Relaxed structures from a DFT study of an O vacancy near the interface of amorphous Al2O3 on amorphous In3GaZn2O8

They can include metastable forms and reference structures, such as a clean host or a free molecule. Learned potentials proposed many of the starting structures, and made any amorphous part.

A periodic cell (Al52Ga10In30O157Zn20), relaxed in r2SCAN:
269
Lattice="11 0 0 0 11 0 0 0 26.1985" pbc="T T T"
O 7.539 9.472 0.224
O 0.32 10.043 0.204
In 8.171 3.52 0.471
O 5.497 7.15 0.566
In 2.538 3.729 0.691
Zn 3.606 0.326 0.778
Zn 7.009 0.253 0.844
O 9.216 5.179 0.982
Ga 5.703 5.27 1.054
In 3.432 7.449 1.108
O 1.287 7.709 1.146
In 9.385 9.083 1.105
O 5.955 3.159 1.153
O 3.836 5.214 1.412
In 0.093 5.984 1.474
O 9.15 2.22 1.709
Zn 0.024 2.377 1.674
O 3.26 9.659 1.724
O 3.275 2.019 1.894
Zn 1.324 9.713 1.97
O 1.004 3.96 2.282
O 5.859 0.118 2.394
O 9.453 7.465 2.414
O 8.849 10.529 2.55
O 0.846 0.748 2.581
O 6.524 5.635 2.727
Zn 8.456 5.723 2.714
In 5.303 2.103 2.828
O 3.938 7.257 3.15
Zn 4.145 5.218 3.426
Ga 2.334 1.504 3.459
Zn 8.875 2.741 3.546
Ga 10.291 0.046 3.587
O 0.58 6.492 3.631
O 0.233 9.405 3.624
In 4.297 9.455 3.557
O 7.158 1.982 3.928
O 9.448 4.524 4.017
Ga 10.203 7.716 4.137
In 7.267 10.709 4.143
O 3.643 0.418 4.237
O 4.719 3.554 4.213
O 6.181 8.925 4.156
Zn 2.328 7.125 4.317
In 0.652 4.418 4.362
O 10.06 1.536 4.596
In 6.433 6.904 4.585
O 2.651 5.293 4.818
O 1.8 2.57 4.855
O 8.554 7.147 5.027
O 3.001 8.729 5.198
Zn 1.209 9.451 5.354
O 8.931 10.183 5.494
In 6.371 2.902 5.637
O 6.855 5.016 5.688
O 10.881 8.085 5.906
Zn 4.363 0.513 6.043
O 6.42 0.5 6.001
In 3.232 3.876 6.126
In 8.967 5.047 6.071
O 5.208 6.999 6.305
O 0.109 4.809 6.378
In 9.146 1.062 6.461
Zn 1.27 1.518 6.457
O 4.589 2.378 6.62
O 8.208 3.003 6.758
O 1.395 10.615 6.819
In 8.905 8.463 6.862
Zn 0.422 6.572 7.101
In 3.923 8.325 7.146
Zn 5.883 5.526 7.333
O 10.727 1.709 7.542
O 2.165 2.845 7.64
O 4.332 10.371 7.648
O 9.392 6.489 7.655
O 1.838 7.792 7.862
O 4.21 4.735 8.09
O 7.22 8.827 8.061
In 6.442 10.827 8.056
Ga 0.979 9.506 8.194
O 8.359 0.638 8.396
In 4.008 2.603 8.695
O 10.216 9.227 8.778
In 7.795 2.824 8.861
In 0.388 3.071 8.878
O 6.878 4.863 8.934
O 5.944 1.778 8.962
Zn 8.668 5.675 9.241
O 4.4 8.13 9.306
O 9.545 3.934 9.635
Zn 2.4 7.583 9.789
O 1.829 9.734 9.838
In 3.954 10.219 9.899
O 3.187 1.19 10.043
In 6.614 8.271 10.007
In 4.923 5.229 10.055
In 9.24 0.114 10.203
O 1.807 3.669 10.268
Ga 10.217 8.113 10.312
O 6.064 10.326 10.297
O 8.573 7.243 10.449
O 10.782 1.505 10.458
O 0.614 6.966 10.52
Zn 1.382 0.468 10.642
O 4.626 3.302 10.776
O 7.999 1.795 10.894
Zn 6.024 1.801 10.99
O 3.273 6.326 11.052
O 6.079 6.512 11.222
Ga 2.959 2.663 11.478
In 1.462 5.293 11.524
O 9.976 9.521 11.581
In 9.511 3.015 11.683
O 3.765 9.594 12.048
Zn 7.926 6.335 12.105
O 2.055 1.221 12.339
In 4.526 7.536 12.285
O 8.041 4.448 12.518
O 10.858 4.395 12.53
O 6.312 8.667 12.611
O 2.666 4.006 12.745
Zn 5.56 10.466 12.722
O 5.354 1.386 12.785
O 10.001 1.528 13.34
Ga 9.987 8.852 13.31
Ga 0.822 1.356 13.637
O 8.745 7.46 13.568
In 2.485 9.452 13.663
O 0.681 8.206 13.771
O 3.488 7.589 14.054
Al 0.163 4.241 14.226
Al 7.986 4.218 14.221
Ga 5.827 2.304 14.267
Zn 3.4 4.41 14.351
O 5.353 4.092 14.502
In 7.16 8.528 14.495
O 7.64 2.542 14.627
O 1.248 10.853 14.608
O 6.301 10.418 14.68
O 0.952 2.787 14.78
O 1.279 5.446 14.806
O 9.393 9.869 14.814
O 9.593 4.572 15.025
Al 0.833 7.109 15.139
In 9.102 1.064 15.189
O 7.342 5.615 15.186
Al 5.61 5.473 15.726
O 3.855 5.771 15.825
O 3.139 9.437 15.774
Al 8.944 6.065 15.904
O 10.249 7.26 15.939
Al 3.658 7.637 15.917
O 5.243 1.668 15.983
O 5.687 7.434 15.986
Al 6.094 0.114 16.245
O 2.9 3.534 16.346
Al 9.76 8.957 16.33
Al 1.817 10.503 16.291
O 1.931 7.137 16.485
Al 1.179 2.618 16.564
Al 2.191 5.262 16.576
O 8.078 8.322 16.611
O 10.318 2.051 16.701
O 7.801 0.333 16.77
O 2.034 1.124 16.91
Al 4.465 2.966 16.982
O 0.267 9.731 16.967
O 0.511 4.28 17.123
O 5.692 4.374 17.231
Al 9.747 3.602 17.387
O 8.713 5.174 17.439
Al 6.466 8.337 17.354
O 5.488 9.854 17.353
O 7.975 2.808 17.829
O 3.949 7.749 17.897
Al 7.233 4.328 18.069
Al 7.879 1.151 18.332
Al 4.065 9.417 18.324
O 2.567 10.264 18.261
O 2.461 5.307 18.376
O 4.19 2.119 18.485
Al 2.512 1.156 18.729
Al 0.818 9.623 18.698
O 1.357 2.572 18.815
Al 2.68 6.963 18.856
Al 1.049 4.396 19.043
O 6.411 0.554 19.14
O 6.686 8.19 19.093
O 10.079 3.499 19.197
O 1.327 8.017 19.21
O 10.119 9.07 19.264
O 9.273 0.87 19.371
O 10.944 5.782 19.384
O 0.714 0.205 19.592
Al 10.815 1.864 19.555
O 7.427 4.945 19.715
Al 10.671 7.456 19.943
Al 5.052 1.57 19.975
Al 9.403 5.064 19.987
Al 7.244 6.812 20.05
O 4.505 9.387 20.114
O 8.935 6.853 20.264
Al 6.288 10 20.299
Al 9.466 10.342 20.255
O 3.324 0.914 20.391
O 3.382 6.762 20.5
O 1.728 4.343 20.89
O 5.931 2.853 20.957
O 5.836 6.343 20.998
O 7.922 10.108 20.968
O 0.361 1.918 21.289
Al 4.728 7.758 21.279
O 5.531 0.385 21.367
Al 0.876 0.203 21.503
Al 5.944 4.604 21.462
O 2.025 9.847 21.543
Al 3.729 10.514 21.476
O 9.797 4.613 21.639
Al 2.856 5.511 21.621
O 0.148 7.426 21.643
O 6.156 8.742 21.85
O 10.331 10.41 21.762
Al 1.288 3.117 22.1
O 4.236 4.524 22.201
Al 6.487 1.659 22.352
Al 1.659 8.175 22.416
Al 0.072 5.765 22.562
O 3.579 8.285 22.57
Al 7.503 9.563 22.621
O 8.14 2.295 22.72
O 7.117 4.846 22.845
O 1.859 6.31 22.829
O 2.675 2.402 23.004
Al 8.78 4.133 23.011
O 3.928 10.92 23.275
O 0.957 0.411 23.427
O 0.585 4.069 23.363
O 6.924 0.048 23.489
O 8.909 8.897 23.46
Al 10.382 10.001 23.466
Al 4.043 3.378 23.552
O 5.523 2.409 23.669
O 9.712 5.891 23.736
Al 2.589 0.843 23.885
O 0.687 8.81 23.862
O 4.919 6.387 24.009
Al 4.077 7.863 24.21
Al 8.596 1.607 24.314
Al 6.473 5.755 24.261
Al 5.352 10.772 24.346
Al 9.162 7.38 24.428
O 9.791 0.329 24.592
O 9.315 3.369 24.62
O 7.466 7.115 24.83
O 5.333 9.06 24.769
Al 0.045 3.831 25.016
O 3.943 3.358 25.315
O 2.75 8.024 25.328
Al 0.495 0.583 25.408
O 2.31 0.586 25.556
O 7.422 1.783 25.636
Al 5.632 2.558 25.601
O 6.525 4.593 25.579
Al 0.955 8.387 25.634
O 5.142 0.748 25.8
O 10.194 7.773 25.778
Al 6.491 8.225 25.836
O 0.413 2.305 25.884
O 0.995 4.948 25.981

A periodic cell (Al52Ga10In30O157Zn20), relaxed in r2SCAN:
269
Lattice="11 0 0 0 11 0 0 0 26.1985" pbc="T T T"
O 7.539 9.476 0.244
O 0.332 10.068 0.206
In 8.235 3.521 0.402
In 2.555 3.747 0.646
O 5.539 7.165 0.62
Zn 6.935 0.24 0.811
Zn 3.596 0.34 0.774
O 9.222 5.186 1.011
Ga 5.729 5.276 1.048
O 5.974 3.193 1.149
In 3.464 7.458 1.102
In 9.393 9.105 1.084
O 1.311 7.732 1.154
O 3.853 5.22 1.417
In 0.089 6.026 1.424
Zn 0.045 2.419 1.628
O 9.176 2.242 1.713
O 3.271 9.675 1.738
O 3.291 2.037 1.912
Zn 1.335 9.716 1.959
O 1.035 3.98 2.269
O 5.851 0.114 2.428
O 9.447 7.491 2.415
O 0.863 0.791 2.564
O 8.856 10.518 2.575
Zn 8.458 5.728 2.722
In 5.334 2.122 2.795
O 6.524 5.637 2.756
O 3.93 7.265 3.165
Zn 4.129 5.191 3.422
Ga 10.327 0.092 3.514
Ga 2.34 1.542 3.474
Zn 8.869 2.73 3.54
O 0.572 6.512 3.619
O 0.248 9.44 3.637
In 4.281 9.454 3.574
O 7.161 1.968 3.944
O 9.442 4.507 4.019
Ga 10.196 7.736 4.129
O 4.715 3.526 4.203
O 6.155 8.922 4.203
In 7.266 10.701 4.153
O 3.549 0.371 4.275
In 0.651 4.436 4.319
Zn 2.313 7.124 4.301
O 10.044 1.504 4.608
In 6.422 6.889 4.581
O 2.661 5.29 4.826
O 1.772 2.58 4.887
O 8.544 7.133 5.021
O 2.951 8.717 5.231
Zn 1.185 9.492 5.383
In 6.314 2.879 5.634
O 8.845 10.163 5.579
O 6.854 4.997 5.686
O 10.851 8.1 5.908
O 6.339 0.488 5.985
Zn 4.307 0.502 6.05
In 8.963 4.993 6.07
In 3.144 3.898 6.203
O 0.116 4.848 6.31
O 5.163 6.936 6.279
In 9.168 1.044 6.48
Zn 1.183 1.595 6.526
O 4.512 2.378 6.614
O 8.137 2.952 6.748
In 8.88 8.413 6.862
O 1.188 10.661 6.868
Zn 0.393 6.571 7.075
In 3.891 8.257 7.139
Zn 5.87 5.484 7.327
O 10.621 1.985 7.526
O 4.295 10.302 7.614
O 2.123 2.847 7.74
O 9.369 6.428 7.664
O 1.792 7.761 7.88
O 7.172 8.74 8.016
In 6.431 10.758 8.003
O 4.175 4.723 8.078
Ga 0.938 9.473 8.223
O 8.362 0.55 8.383
In 3.998 2.55 8.705
O 10.181 9.154 8.795
O 5.952 1.718 8.906
In 7.788 2.772 8.854
O 6.835 4.821 8.921
In 0.385 3.028 9.106
Zn 8.641 5.6 9.261
O 4.376 8.037 9.258
O 9.449 3.853 9.715
Zn 2.288 7.501 9.828
O 1.809 9.658 9.85
In 3.945 10.116 9.868
O 3.251 1.084 10.001
In 6.572 8.183 9.959
In 4.829 5.206 10.055
In 9.276 0.068 10.169
O 6.066 10.233 10.197
Ga 10.165 8.048 10.344
O 10.849 1.355 10.396
O 1.834 3.743 10.405
O 8.512 7.197 10.423
O 0.537 6.902 10.629
Zn 1.492 0.446 10.672
O 4.636 3.25 10.72
Zn 5.962 1.622 10.912
O 7.96 1.664 10.875
O 3.209 6.306 11.066
O 6.027 6.482 11.172
O 9.862 9.514 11.519
Ga 3.008 2.756 11.573
In 9.25 2.934 11.857
In 1.429 5.307 11.863
O 3.728 9.533 12.006
Zn 7.888 6.362 12.15
O 2.107 1.299 12.327
In 4.495 7.478 12.299
O 10.841 4.004 12.456
O 7.984 4.517 12.636
O 6.261 8.595 12.636
O 5.301 1.242 12.68
Zn 5.51 10.358 12.764
O 2.907 4.085 12.858
O 10.017 1.389 13.303
Ga 9.923 8.958 13.295
O 8.705 7.557 13.496
Ga 0.837 1.443 13.606
In 2.454 9.468 13.642
O 0.622 8.377 13.737
O 0.9 5.661 14.035
O 3.405 7.53 14.004
Ga 5.889 2.037 14.203
Al 10.951 4.219 14.186
O 5.679 3.884 14.257
Al 7.512 4.199 14.304
Zn 3.859 4.506 14.367
O 7.7 2.4 14.483
In 7.136 8.528 14.552
O 1.308 10.948 14.576
O 0.934 2.877 14.749
O 6.33 10.469 14.658
O 9.392 9.91 14.818
Al 0.741 7.091 14.956
O 9.459 4.469 15.132
In 9.15 1.066 15.216
O 7.271 5.697 15.365
O 3.06 9.39 15.718
Al 3.63 7.64 15.849
O 5.248 1.585 15.94
O 4.055 5.776 15.906
O 10.204 7.251 15.875
O 5.621 7.698 15.925
Al 8.943 5.992 15.991
O 1.919 6.894 16.221
Al 6.135 0.067 16.283
O 3.003 3.534 16.293
Al 9.758 8.958 16.312
Al 1.816 10.528 16.266
Al 5.772 5.885 16.429
Al 1.235 2.642 16.509
O 8.073 8.437 16.614
O 10.399 2.048 16.698
Al 2.374 5.202 16.689
O 7.826 0.364 16.787
O 2.071 1.143 16.877
O 0.276 9.729 16.936
Al 4.528 2.878 16.963
O 0.639 4.326 17.029
Al 9.782 3.604 17.331
O 5.717 4.215 17.268
O 5.481 9.859 17.389
Al 6.519 8.296 17.473
O 8.854 5.182 17.573
O 8.04 2.862 17.778
O 3.835 7.762 17.856
Al 7.264 4.395 18.125
O 2.576 10.265 18.223
Al 7.908 1.215 18.33
Al 4.072 9.414 18.341
O 2.534 5.315 18.445
O 4.195 2.046 18.46
Al 2.532 1.144 18.713
Al 0.818 9.636 18.674
O 1.419 2.59 18.794
Al 2.687 6.977 18.944
Al 1.087 4.389 19.069
O 6.455 0.624 19.162
O 10.179 3.512 19.152
O 1.306 8.017 19.163
O 6.802 8.554 19.227
O 10.129 9.113 19.271
O 9.309 0.9 19.365
O 0.023 5.778 19.436
Al 10.864 1.874 19.517
O 0.767 0.228 19.554
Al 7.188 6.819 19.65
O 7.469 4.751 19.859
Al 9.418 5.058 19.929
Al 10.637 7.459 19.906
Al 5.057 1.572 19.971
O 8.896 6.826 20.035
O 4.509 9.388 20.134
Al 6.351 10.022 20.286
Al 9.455 10.373 20.265
O 3.326 0.909 20.406
O 3.4 6.809 20.547
O 5.905 6.418 20.846
O 1.807 4.336 20.895
O 5.888 2.864 20.967
O 7.943 10.229 21.065
O 0.409 1.928 21.264
Al 6.098 4.668 21.316
Al 4.798 7.792 21.289
O 5.543 0.394 21.384
Al 0.925 0.216 21.459
O 2.047 9.846 21.544
Al 3.764 10.507 21.482
O 9.809 4.654 21.616
Al 2.909 5.522 21.638
O 0.117 7.454 21.622
O 10.383 10.428 21.741
O 6.136 8.811 21.963
Al 1.339 3.119 22.084
O 4.33 4.601 22.201
Al 6.48 1.705 22.304
Al 1.668 8.177 22.387
Al 0.075 5.776 22.517
O 3.594 8.292 22.58
O 8.142 2.305 22.687
Al 7.522 9.592 22.655
O 7.149 4.872 22.822
O 1.853 6.324 22.802
O 2.731 2.433 23.001
Al 8.79 4.111 22.966
O 0.604 4.064 23.332
O 3.95 10.93 23.295
O 0.987 0.438 23.432
Al 10.415 10.013 23.435
Al 4.11 3.422 23.511
O 8.941 8.913 23.474
O 6.995 0.097 23.565
O 5.555 2.406 23.685
O 9.776 5.899 23.759
Al 2.621 0.878 23.88
O 0.709 8.82 23.861
O 4.958 6.436 24.082
Al 6.509 5.767 24.234
Al 4.099 7.908 24.21
Al 8.517 1.518 24.261
Al 9.202 7.389 24.419
Al 5.379 10.803 24.35
O 9.802 0.331 24.573
O 9.31 3.368 24.597
O 7.507 7.12 24.843
O 5.342 9.099 24.817
Al 0.041 3.854 24.966
O 3.976 3.396 25.296
O 2.775 8.046 25.346
Al 0.504 0.61 25.365
O 2.324 0.626 25.558
Al 5.655 2.59 25.59
O 6.558 4.608 25.573
Al 0.98 8.409 25.623
O 7.431 1.789 25.652
O 5.159 0.767 25.829
O 10.223 7.771 25.799
Al 6.506 8.217 25.83
O 0.427 2.335 25.862
O 0.992 4.957 25.968

A periodic cell (Al52Ga10In30O157Zn20, charge +1, net moment 1 μB), relaxed in r2SCAN:
269
Lattice="11 0 0 0 11 0 0 0 26.1985" pbc="T T T"
O 7.535 9.468 0.233
O 0.318 10.039 0.214
In 8.188 3.508 0.467
O 5.511 7.148 0.584
In 2.544 3.734 0.686
Zn 6.966 0.239 0.823
Zn 3.599 0.325 0.771
O 9.218 5.169 1.003
Ga 5.715 5.268 1.06
In 3.444 7.446 1.106
In 9.384 9.083 1.099
O 5.964 3.158 1.16
O 1.297 7.707 1.153
O 3.845 5.211 1.419
In 0.092 5.991 1.465
O 9.168 2.216 1.717
Zn 0.037 2.395 1.661
O 3.267 9.66 1.729
O 3.287 2.02 1.897
Zn 1.332 9.698 1.965
O 1.017 3.969 2.286
O 5.862 0.108 2.413
O 9.457 7.468 2.418
O 0.859 0.759 2.569
O 8.858 10.515 2.565
O 6.526 5.633 2.746
Zn 8.459 5.723 2.723
In 5.314 2.101 2.827
O 3.949 7.257 3.154
Zn 4.147 5.21 3.424
Ga 10.316 0.063 3.549
Ga 2.343 1.509 3.455
Zn 8.886 2.737 3.547
O 0.583 6.499 3.637
O 0.244 9.415 3.628
In 4.308 9.459 3.553
O 7.168 1.978 3.931
O 9.455 4.517 4.027
Ga 10.206 7.724 4.136
In 7.28 10.703 4.144
O 3.634 0.414 4.246
O 4.721 3.546 4.219
O 6.18 8.926 4.184
Zn 2.335 7.126 4.306
In 0.659 4.427 4.359
O 10.061 1.517 4.602
In 6.432 6.901 4.586
O 2.66 5.295 4.825
O 1.798 2.571 4.852
O 8.556 7.139 5.028
O 3.006 8.727 5.2
Zn 1.216 9.452 5.351
O 8.905 10.167 5.53
In 6.379 2.896 5.637
O 6.86 5.01 5.694
O 10.878 8.093 5.909
Zn 4.367 0.514 6.041
O 6.42 0.504 6.002
In 3.235 3.86 6.114
In 8.972 5.043 6.071
O 5.214 6.992 6.311
O 0.115 4.81 6.379
In 9.15 1.05 6.462
Zn 1.263 1.519 6.45
O 4.597 2.378 6.625
O 8.213 2.993 6.761
O 1.392 10.618 6.816
In 8.898 8.452 6.861
Zn 0.427 6.575 7.087
In 3.927 8.323 7.137
Zn 5.882 5.511 7.333
O 10.725 1.712 7.544
O 2.171 2.837 7.635
O 4.335 10.367 7.642
O 9.396 6.485 7.657
O 1.839 7.795 7.857
In 6.446 10.819 8.049
O 4.212 4.734 8.097
O 7.219 8.815 8.065
Ga 0.981 9.507 8.188
O 8.364 0.622 8.397
In 4.014 2.602 8.695
O 10.22 9.235 8.782
In 7.801 2.815 8.861
In 0.4 3.065 8.88
O 6.882 4.854 8.934
O 5.953 1.772 8.961
Zn 8.671 5.665 9.239
O 4.399 8.129 9.295
O 9.549 3.924 9.629
Zn 2.398 7.584 9.781
O 1.833 9.732 9.83
In 3.961 10.213 9.894
O 3.204 1.182 10.039
In 6.608 8.266 10.004
In 4.924 5.221 10.058
In 9.272 0.115 10.183
O 1.821 3.669 10.26
Ga 10.216 8.108 10.306
O 6.072 10.316 10.273
O 8.57 7.245 10.433
O 10.803 1.499 10.45
O 0.612 6.964 10.512
Zn 1.405 0.468 10.642
O 4.637 3.295 10.77
O 8.015 1.775 10.885
Zn 6.033 1.779 10.985
O 3.275 6.328 11.039
O 6.076 6.519 11.205
Ga 2.972 2.664 11.48
In 1.471 5.291 11.522
O 9.957 9.53 11.558
In 9.511 3.008 11.684
O 3.76 9.594 12.037
Zn 7.93 6.341 12.096
O 2.063 1.226 12.336
In 4.522 7.535 12.282
O 10.866 4.385 12.508
O 8.036 4.452 12.488
O 6.3 8.667 12.607
O 2.687 4.016 12.733
O 5.354 1.384 12.774
Zn 5.537 10.462 12.757
O 10.005 1.528 13.326
Ga 9.98 8.873 13.299
O 8.736 7.486 13.531
Ga 0.825 1.359 13.633
O 0.671 8.212 13.739
In 2.481 9.452 13.659
O 3.479 7.588 14.04
Al 0.16 4.241 14.211
Al 7.97 4.226 14.195
Ga 5.822 2.311 14.258
Zn 3.393 4.399 14.361
O 5.361 4.104 14.477
In 7.155 8.523 14.497
O 7.639 2.546 14.596
O 1.245 10.853 14.597
O 6.29 10.413 14.678
O 0.958 2.793 14.767
O 1.272 5.452 14.781
O 9.391 9.882 14.799
O 9.585 4.578 14.98
Al 0.823 7.114 15.113
In 9.097 1.075 15.182
O 7.342 5.634 15.158
Al 5.609 5.482 15.713
O 3.853 5.777 15.816
O 3.138 9.44 15.754
Al 8.953 6.047 15.883
O 10.233 7.267 15.906
Al 3.651 7.641 15.912
O 5.239 1.674 15.968
O 5.686 7.442 15.975
Al 6.087 0.119 16.243
O 2.901 3.543 16.331
Al 9.755 8.965 16.319
Al 1.819 10.505 16.287
O 1.92 7.144 16.459
Al 1.178 2.622 16.554
Al 2.183 5.273 16.568
O 8.069 8.354 16.6
O 10.317 2.056 16.682
O 7.795 0.345 16.757
O 2.037 1.13 16.896
Al 4.464 2.972 16.976
O 0.265 9.732 16.955
O 0.508 4.283 17.109
O 5.698 4.377 17.21
Al 9.746 3.594 17.394
O 8.716 5.164 17.412
Al 6.463 8.343 17.351
O 5.481 9.859 17.351
O 7.979 2.807 17.826
O 3.939 7.753 17.887
Al 7.236 4.329 18.056
O 2.565 10.265 18.243
Al 7.879 1.15 18.328
Al 4.063 9.418 18.327
O 2.454 5.314 18.365
O 4.193 2.124 18.478
Al 2.514 1.158 18.719
Al 0.816 9.62 18.689
O 1.356 2.573 18.804
Al 2.684 6.963 18.863
Al 1.048 4.398 19.04
O 6.412 0.555 19.137
O 6.682 8.184 19.088
O 10.084 3.499 19.198
O 1.33 8.018 19.208
O 10.119 9.067 19.256
O 9.277 0.866 19.362
O 10.941 5.782 19.38
O 0.718 0.201 19.587
Al 10.818 1.861 19.554
O 7.438 4.951 19.697
Al 10.671 7.456 19.942
Al 5.054 1.576 19.97
Al 9.403 5.065 19.991
Al 7.246 6.808 20.045
O 4.506 9.387 20.114
Al 9.467 10.339 20.249
O 8.937 6.856 20.271
Al 6.288 10.004 20.3
O 3.328 0.914 20.38
O 3.389 6.757 20.5
O 1.732 4.34 20.886
O 5.929 2.858 20.959
O 5.844 6.34 21.004
O 7.923 10.108 20.965
O 0.367 1.914 21.286
Al 4.733 7.756 21.28
O 5.532 0.39 21.367
Al 0.878 0.198 21.496
Al 5.937 4.605 21.477
O 2.032 9.848 21.548
Al 3.734 10.519 21.471
O 9.797 4.611 21.642
Al 2.856 5.51 21.623
O 0.152 7.425 21.642
O 10.333 10.405 21.757
O 6.154 8.746 21.852
Al 1.294 3.113 22.095
O 4.234 4.525 22.214
Al 6.487 1.661 22.35
Al 1.663 8.171 22.417
Al 0.074 5.763 22.56
O 3.581 8.273 22.573
Al 7.509 9.561 22.619
O 8.141 2.293 22.722
O 1.859 6.306 22.832
O 7.118 4.84 22.853
O 2.677 2.393 23.005
Al 8.781 4.124 23.012
O 3.932 10.915 23.274
O 0.95 0.404 23.43
O 0.592 4.064 23.359
O 6.931 0.048 23.493
O 8.913 8.895 23.464
Al 10.388 10 23.462
Al 4.041 3.371 23.557
O 5.524 2.405 23.675
O 9.721 5.885 23.744
Al 2.586 0.831 23.88
O 0.69 8.806 23.866
O 4.926 6.383 24.035
Al 4.08 7.859 24.212
Al 8.59 1.592 24.312
Al 6.481 5.75 24.269
Al 5.355 10.768 24.343
Al 9.17 7.377 24.428
O 9.79 0.322 24.598
O 9.319 3.361 24.624
O 7.476 7.11 24.838
O 5.335 9.057 24.775
Al 0.05 3.828 25.008
O 3.948 3.353 25.322
O 2.755 8.021 25.335
Al 0.494 0.579 25.406
O 2.31 0.574 25.554
O 7.423 1.78 25.641
Al 5.639 2.56 25.602
O 6.535 4.589 25.591
Al 0.961 8.383 25.634
O 5.151 0.74 25.809
O 10.201 7.762 25.788
Al 6.494 8.217 25.835
O 0.426 2.305 25.882
O 0.995 4.944 25.983
